Relaxed structures: amorphous Ge36Ag5Te59

A learned potential made each cell by melting and quenching, and DFT then relaxed it at 0 K.

A cell of the glass, with its volume free (Ag4Ge36Te59), relaxed in r2SCAN+rVV10:
99
Lattice="14.6734 0 0 0 14.6734 0 0 0 14.6734" pbc="T T T"
Ge 14.087 6.068 0.142
Te 10.602 12.839 0.071
Ge 4.696 12.27 0.188
Te 0.081 14.282 0.18
Ge 1.647 1.842 0.316
Te 4.585 9.611 0.835
Ge 8.576 11.286 1.075
Ge 7.049 8.616 1.385
Ge 1.366 10.334 1.631
Te 8.289 1.268 1.842
Te 12.021 6.474 1.831
Te 1.241 7.058 1.827
Te 0.008 3.299 1.919
Te 6 6.119 1.868
Te 10.423 3.171 2.047
Te 2.581 12.8 1.994
Te 6.565 13.048 1.982
Te 3.773 1.808 2.132
Te 13.37 10.449 2.339
Ge 2.55 4.43 2.596
Ge 13.738 7.943 3.071
Te 8.41 5.747 3.219
Ge 4.474 11.476 3.47
Te 13.646 0.071 3.786
Ge 11.433 1.489 3.783
Ge 9.395 0.144 3.918
Te 9.911 12.274 3.898
Te 6.737 9.587 4.197
Te 2.813 9.199 4.408
Ag 12.818 12.167 4.433
Ge 2.633 1.354 4.507
Te 0.925 3.44 4.653
Te 4.437 5.788 4.684
Te 10.663 8.954 4.764
Te 6.303 3.666 5.015
Ge 8.373 7.708 5.017
Ge 7.7 12.141 5.489
Ge 1.747 13.724 5.463
Te 14.057 7.055 5.66
Te 4.378 13.039 5.77
Te 7.947 0.672 6
Te 11.711 2.89 5.953
Ge 4.884 8.494 6.18
Ge 13.537 0.855 6.433
Te 4.298 2.292 6.388
Ge 1.109 8.998 6.384
Te 14.233 11.088 6.713
Ge 11.84 8.003 6.901
Te 11.702 13.585 7.092
Te 3.001 5.079 7.184
Te 7.627 6.985 7.331
Ge 4.551 10.853 7.379
Ge 10.075 1.27 7.562
Te 10.466 5.969 7.745
Te 8.921 11.161 7.651
Te 1.45 0.347 7.928
Te 2.621 7.748 8.159
Te 13.241 5.282 8.711
Te 12.546 9.542 8.925
Ag 0.377 12.487 9.008
Te 6.571 11.401 9.085
Te 8.643 3.533 9.182
Te 5.894 14.432 9.444
Te 2.945 11.239 9.507
Ge 3.303 13.852 9.486
Te 12.693 1.818 9.745
Ge 11.879 13.991 9.741
Te 4.775 2.443 10.074
Ge 5.064 5.85 10.463
Te 8.51 7.936 10.655
Ge 11.19 8.001 10.716
Te 9.404 14.296 10.686
Ge 10.253 2.136 10.755
Te 1.163 3.379 11.224
Te 12.166 5.582 11.235
Te 0.986 7.689 11.266
Te 13.396 12.513 11.284
Ge 8.914 5.239 11.418
Ge 7.007 2.337 11.639
Ge 2.649 5.525 11.568
Te 4.966 8.464 11.558
Te 2.64 14.228 12.011
Ge 14.321 0.37 12.198
Ge 5.26 13.21 12.342
Ge 10.384 11.564 12.366
Ge 3.363 2.191 12.482
Te 6.447 4.867 12.64
Ge 7.213 8.379 13.092
Te 11.526 9.032 13.137
Te 7.679 11.08 13.056
Te 10.029 2.939 13.218
Ge 2.909 8.296 13.418
Ge 14.158 8.304 13.451
Ag 14.366 3.723 13.568
Te 6.09 0.71 13.663
Te 0.753 10.629 13.675
Ag 8.916 0.205 13.821
Te 12.619 1.488 14.065
Te 3.188 5.561 14.157

A cell of the glass, with its volume free (Ag6Ge36Te59), relaxed in r2SCAN+rVV10:
101
Lattice="14.6381 0 0 0 14.6381 0 0 0 14.6381" pbc="T T T"
Te 11.378 9.632 0.15
Ge 4.326 1.552 0.353
Ge 13.039 7.552 0.389
Ge 12.418 14.017 0.475
Ge 6.665 5.306 0.603
Te 4.458 11.645 0.581
Ag 3.128 9.221 0.677
Te 10.958 5.915 1.196
Te 7.702 13.854 1.176
Ge 3.12 6.721 1.325
Te 6.693 2.738 1.388
Ge 2.321 13.162 1.456
Te 10.863 1.439 1.63
Te 7.674 9.034 1.68
Ge 13.291 2.619 2.023
Te 2.403 2.946 2.42
Ge 8.19 11.548 2.404
Te 1.028 5.502 2.531
Te 10.816 11.996 2.474
Te 4.095 0.187 2.653
Ge 13.975 11.219 2.774
Ge 9.924 7.756 2.884
Te 13.996 8.505 2.868
Te 14.372 0.363 3.177
Te 4.861 6.201 3.339
Ge 3.046 9.469 3.397
Ge 4.922 3.474 3.58
Ge 10.82 14.377 3.676
Te 1.907 11.865 3.835
Te 12.687 4.409 4.146
Te 8.428 5.872 4.157
Ag 11.778 8.503 4.506
Ge 1.629 1.588 4.73
Te 6.842 12.141 4.667
Te 5.407 9.655 4.829
Te 8.556 0.261 4.864
Ge 2.44 5.832 4.95
Te 13.42 11.774 5.421
Ge 12.756 14.541 5.388
Te 1.808 8.414 5.52
Te 0.116 3.583 5.829
Te 10.25 3.864 5.777
Te 10.77 10.887 5.832
Ge 4.617 4.189 6.287
Te 8.488 7.428 6.531
Te 4.158 13.249 6.818
Te 7.231 3.457 6.932
Te 12.671 7.268 6.891
Ge 10.29 14.172 6.879
Ge 3.905 10.399 7.012
Ge 8.121 10.827 7.575
Ge 10.448 5.951 7.653
Te 4.456 6.431 7.767
Te 0.805 13.933 7.839
Ge 11.753 9.521 7.92
Te 10.924 2.018 7.966
Te 3.283 2.565 8.04
Te 8.434 13.353 8.689
Te 1.063 5.78 8.936
Te 5.901 10.095 8.906
Ge 8.09 1.738 9.017
Te 12.952 13.43 8.981
Ag 6.82 7.345 9.05
Ge 5.411 1.356 9.199
Te 13.862 3.738 9.229
Te 9.547 9.087 9.292
Te 1.139 10.001 9.389
Ge 13.35 10.842 9.373
Te 7.477 4.424 9.63
Te 4.48 13.45 9.573
Ge 3.496 4.881 9.803
Ag 10.315 4.735 9.91
Ge 1.972 14.297 10.165
Ge 10.223 12.167 10.831
Te 12.02 6.902 11.129
Te 3.362 7.813 11.114
Te 1.997 2.002 11.367
Ge 0.643 7.295 11.446
Ge 12.64 0.929 11.555
Ge 13.195 4.64 11.589
Te 12.201 10.324 11.671
Te 5.114 1.988 11.79
Ge 2.348 10.675 11.807
Te 7.165 7.619 12.086
Te 7.901 11.391 12.111
Te 0.682 13.069 12.107
Te 7.938 1.318 12.23
Te 11.133 3.174 12.161
Te 7.936 5.018 12.776
Te 10.812 13.972 12.85
Te 0.603 5.072 13.125
Ag 10.264 6.662 13.235
Te 4.63 13.751 13.231
Ge 7.295 13.639 13.296
Ge 4.661 7.806 13.444
Ge 1.712 0.477 13.697
Ag 8.783 9.242 13.733
Te 0.791 9.352 13.678
Ge 13.461 11.285 13.865
Te 13.887 1.518 13.966
Te 4.236 5.167 13.994

A cell of the glass, with its volume free (Ag4Ge36Te59), relaxed in r2SCAN+rVV10:
99
Lattice="14.6265 0 0 0 14.6265 0 0 0 14.6265" pbc="T T T"
Te 6.209 0.859 0.249
Te 4.309 5.758 0.22
Te 10.674 8.424 0.192
Te 10.104 13.399 0.644
Ge 7.596 5.691 0.762
Te 2.648 13.109 0.811
Te 11.716 4.267 1.429
Te 0.486 6.432 1.45
Ag 11.134 10.899 1.454
Ge 9.925 6.318 1.656
Ge 7.678 13.932 1.698
Te 13.926 10.797 1.808
Te 6.168 11.812 1.808
Te 3.083 9.467 1.937
Te 13.775 0.518 2.012
Te 6.801 8.071 2.037
Ge 2.965 6.85 2.211
Ge 11.193 0.234 2.555
Te 9.563 2.332 2.903
Te 1.933 2.934 3.141
Ag 14.012 4.446 3.147
Te 6.08 4.297 3.606
Ge 14.101 12.863 3.66
Ge 10.873 10.932 4.025
Te 8.002 0.266 4.112
Te 10.544 7.119 4.071
Ge 8.273 8.448 4.202
Ge 14.539 9.66 4.157
Ge 3.958 5.696 4.279
Ge 14.601 1.655 4.393
Ge 3.331 0.201 4.519
Te 0.145 7.016 4.492
Te 2.393 10.524 4.509
Te 11.549 13.487 4.769
Te 8.457 10.88 5.096
Ag 10.046 3.407 5.508
Te 12.961 3.392 5.537
Ge 2.511 4.03 5.476
Ge 7.738 4.701 5.646
Te 5.05 12.919 5.622
Ge 7.191 7.107 5.938
Te 4.599 7.685 5.934
Te 12.765 10.417 6.016
Te 0.985 14.288 6.056
Te 4.09 2.005 6.455
Ag 6.892 14.41 6.938
Ge 11.975 7.649 7.139
Ge 0.592 4.382 7.366
Te 0.058 7.222 7.369
Te 1.621 11.385 7.433
Te 8.603 1.77 7.536
Te 10.601 5.088 7.947
Ge 3.925 12.403 7.906
Te 6.395 4.202 7.978
Ge 1.887 1.458 8.056
Te 11.309 0.835 8.192
Te 7.941 7.996 8.256
Ge 4.904 6.607 8.504
Te 10.273 11.844 8.548
Te 5.64 10.725 8.95
Te 2.81 4.997 9.159
Ge 3.351 14.307 9.362
Te 13.832 14.004 9.476
Ge 8.21 5.408 9.603
Te 7.891 13.445 9.589
Ge 11.188 3.122 9.664
Te 14.1 10.12 9.653
Te 11.929 8.342 9.768
Te 3.712 8.887 9.812
Te 13.794 3.702 9.877
Ge 11.135 13.751 10.34
Ge 9.66 9.901 10.366
Te 5.496 0.285 10.738
Te 8.525 2.679 10.793
Ge 14.228 1.445 11.042
Te 2.201 12.542 11.044
Ge 6.065 8.579 11.246
Te 1.6 6.582 11.264
Te 6.157 5.88 11.61
Te 11.889 5.848 11.959
Ge 5.179 12.106 12.024
Te 3.79 2.81 12.094
Ge 13.591 10.56 12.198
Te 7.912 12.146 12.183
Te 11.008 10.923 12.489
Ge 1.508 1.63 12.642
Te 12.204 1.371 12.779
Te 8.357 7.225 13.14
Ge 2.496 4.86 13.166
Ge 1.534 13.842 13.241
Ge 11.359 3.789 13.431
Te 4.872 9.584 13.445
Te 13.71 12.932 13.401
Te 0.26 8.712 13.521
Te 8.845 3.098 13.56
Te 0.515 3.481 14.211
Ge 12.919 6.951 14.204
Ge 5.047 13.153 14.389
Ge 7.394 9.806 14.525

A cell of the glass, with its volume free (Ag6Ge36Te59), relaxed in r2SCAN+rVV10:
101
Lattice="14.7511 0 0 0 14.7511 0 0 0 14.7511" pbc="T T T"
Ge 9.391 7.505 0.145
Ge 12.178 2.349 0.27
Ge 14.135 12.613 0.417
Te 8.27 3.643 0.686
Te 11.842 6.367 0.779
Te 7.47 14.378 0.858
Te 3.879 8.566 1.02
Te 0.757 5.639 1.611
Te 9.375 9.809 1.655
Te 1.525 12.021 1.735
Te 11.925 13.223 1.743
Te 4.422 0.711 1.754
Ge 0.186 9.68 2.146
Te 1.539 0.952 2.284
Te 5.746 11.495 2.334
Te 4.814 4.895 2.755
Te 12.151 2.806 2.887
Ag 0.12 3.167 3.2
Ge 11.536 5.608 3.362
Te 8.821 5.772 3.391
Ge 4.224 13.323 3.406
Ag 7.721 8.474 3.495
Ge 2.47 5.595 3.62
Te 13.178 11.185 3.719
Te 11.167 9.272 3.777
Ag 5.238 2.429 3.943
Ag 12.02 0.107 3.975
Ge 5.43 7.292 3.99
Te 2.827 8.052 4.451
Ge 1.728 0.008 4.742
Te 7.965 2.238 4.779
Ge 2.247 12.229 4.913
Te 9.871 13.403 5.084
Te 14.149 7.034 5.384
Te 1.438 4.018 5.536
Te 5.628 14.116 5.524
Te 14.083 0.661 5.721
Ge 8.846 4.527 5.748
Te 7.098 10.146 5.723
Te 3.313 1.899 5.896
Ge 11.617 6.643 6.142
Ge 9.179 8.519 6.201
Te 11.394 3.889 6.286
Ge 8.771 0.456 6.598
Te 5.307 6.42 6.602
Te 0.29 11.185 6.786
Ge 4.818 9.253 6.996
Ge 7.876 6.477 7.052
Te 3.957 12.512 7.12
Ge 13.665 13.391 7.364
Ge 11.141 12.846 7.683
Ge 14.723 6.872 7.903
Te 10.74 0.764 8.383
Te 6.81 3.028 8.514
Te 6.848 0.247 8.617
Te 1.886 8.401 8.627
Te 10.022 9.564 8.607
Te 8.156 11.59 8.836
Te 12.26 6.946 8.925
Ge 11.328 4.318 9.057
Ge 0.612 4.807 9.132
Ge 1.167 11.269 9.349
Te 13.635 2.931 9.409
Te 3.086 4.057 9.362
Te 0.416 14.085 9.485
Te 8.258 5.996 9.601
Te 5.396 9.12 9.739
Ag 3.706 6.812 10.03
Ge 4.051 11.552 10.145
Ge 8.943 14.231 10.241
Te 13.693 10.17 10.44
Ge 11.816 12.046 10.367
Ge 8.184 8.38 10.971
Ge 6.934 3.42 11.144
Te 13.025 14.385 11.346
Te 6.233 13.072 11.369
Ge 5.376 5.45 11.495
Ge 7.95 10.998 11.508
Te 0.127 5.393 11.741
Te 9.223 1.917 11.813
Ge 2.032 3.302 11.86
Te 10.276 5.271 12.089
Te 1.878 7.518 12.324
Te 5.353 1.649 12.411
Te 10.635 8.11 12.461
Te 10.379 11.442 12.572
Ag 0.629 10.007 12.66
Te 3.061 11.247 12.719
Te 2.408 14.137 12.734
Te 6.738 7.091 13.051
Ge 4.829 9.071 13.35
Ge 14.7 14.379 13.438
Te 3.948 4.306 13.677
Ge 7.581 1.6 13.89
Te 14.6 2.219 14.028
Te 7.036 10.46 14.096
Te 11.055 0.156 14.205
Ge 10.672 4.247 14.42
Te 13.47 10.14 14.594
Ge 2.683 6.491 14.678
Ge 5.508 12.729 14.653

A cell of the glass, with its volume free (Ag4Ge36Te59), relaxed in r2SCAN+rVV10:
99
Lattice="14.6065 0 0 0 14.6065 0 0 0 14.6065" pbc="T T T"
Te 4.471 9.987 0.038
Te 13.086 0.328 0.113
Te 2.069 2.831 0.171
Ge 10.706 4.721 0.217
Te 5.932 13.736 0.322
Ge 6.931 8.829 0.597
Ag 8.882 13.562 0.697
Te 7.24 3.07 0.808
Te 2.114 6.917 0.796
Te 0.456 10.905 0.886
Te 11.293 10.795 1.149
Te 13.232 4.963 1.379
Ge 2.741 12.277 1.505
Ge 13.195 12.607 1.549
Ge 3.437 4.705 1.7
Te 9.209 6.472 1.732
Ge 10.892 0.22 1.778
Ge 0.102 1.847 1.825
Ge 13.375 7.652 1.974
Ge 7.114 0.753 2.227
Ge 3.424 8.823 2.354
Te 8.762 11.469 2.392
Te 10.134 2.586 2.615
Te 1.744 14.562 2.839
Te 5.657 7.277 3.159
Ge 11.204 7.205 3.283
Te 5.004 2.022 3.512
Ge 12.645 3.246 3.466
Te 5.663 11.458 3.533
Te 12.456 13.715 3.887
Te 2.025 4.668 4.058
Te 0.296 7.459 4.237
Te 14.013 10.142 4.641
Ag 9.861 12.665 4.616
Ge 6.916 3.641 4.69
Ge 3.879 6.341 4.936
Te 9.768 8.767 4.872
Te 11.396 5.167 4.957
Ge 0.31 14.255 5.15
Ge 6.064 9.207 5.24
Te 14.293 2.294 5.641
Ge 5.487 12.99 5.63
Te 4.072 0.62 5.808
Ge 11.882 9.71 6.015
Te 3.529 8.693 6.08
Te 7.877 13.843 6.187
Ge 7.742 1.866 6.419
Te 10.382 1.748 6.492
Ge 13.59 5.845 6.45
Te 5.149 4.681 6.564
Te 11.449 12.038 7.077
Te 8.853 5.428 7.299
Ge 6.507 6.949 7.465
Te 4.734 11.434 7.581
Ge 2.171 13.052 7.644
Te 12.672 7.997 7.875
Te 1.632 2.477 7.99
Te 1.419 6.527 8.089
Te 12.547 4.024 8.479
Ge 10.272 7.194 8.731
Te 14.499 0.132 8.752
Te 1.081 10.806 8.848
Te 6.712 2.022 8.885
Te 10.719 0.703 9.099
Te 8.655 9.22 9.092
Ge 10.126 11.443 9.302
Te 4.157 13.914 9.359
Ge 7.792 4.292 9.501
Ge 0.473 4.378 9.618
Ge 8.733 13.597 9.873
Te 6.085 6.175 10.058
Ge 13.889 12.359 10.079
Ge 11.282 5.503 10.259
Te 4.416 8.937 10.327
Ge 2.228 7.425 10.423
Te 3.199 1.708 10.705
Te 12.116 10.483 10.799
Ge 2.622 10.896 11.133
Te 6.655 11.221 11.074
Ge 0.792 0.707 11.21
Te 9.461 4.153 11.544
Te 2.63 5.085 11.56
Te 12.953 6.736 11.747
Te 13.871 2.744 11.886
Ag 4.484 12.664 11.89
Ge 8.386 7.25 12.038
Te 10.508 13.782 11.971
Te 1.1 8.966 12.327
Te 0.418 12.982 12.423
Ge 6.597 0.319 12.52
Te 8.24 10.021 13.017
Te 5.598 2.749 13.107
Ag 10.787 11.252 13.131
Ge 3.737 7.725 13.237
Ge 0.562 4.69 13.432
Te 9.084 1.047 13.552
Te 10.961 7.289 13.787
Te 6.434 6.519 13.853
Te 3.189 13.894 13.956

A cell of the glass, with its volume free (Ag6Ge36Te59), relaxed in r2SCAN+rVV10:
101
Lattice="14.7843 0 0 0 14.7843 0 0 0 14.7843" pbc="T T T"
Te 1.274 7.319 0.035
Te 6.115 0.795 0.18
Te 8.839 8.999 0.18
Te 0.442 3.556 0.289
Te 12.903 10.245 0.362
Te 2.163 0.697 0.536
Te 2.815 11.096 0.722
Ge 13.961 5.861 0.876
Ag 7.054 5.458 1.067
Te 4.393 4.698 1.151
Ag 5.228 10.024 1.28
Ge 4.223 2.024 1.458
Ge 9.633 2.355 1.858
Te 7.136 12.16 1.941
Ge 1.618 9.078 1.951
Te 12.083 3.266 2.131
Te 11.046 13.135 2.2
Ge 8.718 14.751 2.259
Ge 0.233 12.61 2.431
Ge 14 9.215 2.464
Ge 8.171 9.866 2.619
Te 9.075 6.104 2.84
Ag 0.393 2.819 2.878
Te 13.316 14.621 2.906
Te 13.474 6.766 3.339
Ge 1.602 5.708 3.476
Te 4.002 13.71 3.543
Te 6.081 8.71 3.675
Te 10.435 9.243 3.871
Te 8.508 3.552 4.012
Te 4.291 4.848 3.952
Te 4.42 1.92 4.074
Te 2.557 8.156 4.197
Te 13.946 10.996 4.433
Ge 11.295 11.66 4.444
Te 1.369 14.108 4.402
Te 8.466 0.512 4.923
Te 11.513 3.441 4.928
Ge 8.172 7.382 5.03
Te 14.361 2.68 5.439
Ge 11.118 0.707 5.643
Ge 0.803 5.036 5.785
Ag 5.873 10.337 5.915
Te 4.719 12.881 6.128
Ge 2.28 11.544 6.175
Te 6.078 6.101 6.699
Te 10.162 12.646 6.667
Ge 6.717 3.428 6.755
Te 2.714 3.685 7.052
Te 8.338 9.895 7.316
Te 14.042 6.329 7.396
Te 10.08 6.225 7.624
Te 3.567 9.441 7.602
Te 13.03 9.464 7.702
Ge 8.933 3.867 7.96
Te 10.79 1.981 8.075
Ge 7.825 7.443 8.158
Ge 1.238 12.817 8.243
Te 13.566 13.854 8.302
Ge 11.969 11.721 8.395
Te 2.539 0.259 8.535
Ge 0.823 2.36 8.927
Te 5.67 2.73 9.193
Ge 1.253 7.04 9.156
Te 4.887 11.265 9.21
Te 7.571 13.669 9.223
Ge 3.805 4.629 9.277
Ge 13.029 3.88 9.723
Ge 14.766 9.19 9.704
Ge 7.898 11 9.871
Ge 1.046 11.401 10.305
Ge 10.095 14.169 10.457
Te 8.441 3.643 10.603
Te 7.038 7.805 10.646
Te 10.695 11.486 10.692
Ge 4.706 6.476 10.776
Te 2.122 3.538 11.032
Te 10.904 5.018 11.17
Ge 12.807 14.235 11.168
Te 14.748 5.757 11.294
Ge 3.325 11.334 11.341
Te 13.94 1.88 11.446
Te 2.983 8.189 11.601
Te 13.213 8.361 11.685
Te 3.777 14.026 11.798
Ge 6.528 14.124 11.771
Te 14.613 12.532 12.287
Ge 7.746 5.731 12.487
Te 5.235 4.697 12.628
Te 6.692 11.645 12.806
Te 9.257 14.734 13.021
Ag 4.431 9.92 13.316
Ge 0.184 9.6 13.449
Ge 11.272 4.126 13.693
Te 11.904 14.475 13.994
Ag 12.953 2.268 14.128
Te 11.793 6.595 14.444
Te 6.357 7.918 14.378
Te 8.722 3.576 14.454
Ge 8.779 11.953 14.47
Ge 4.112 13.742 14.519
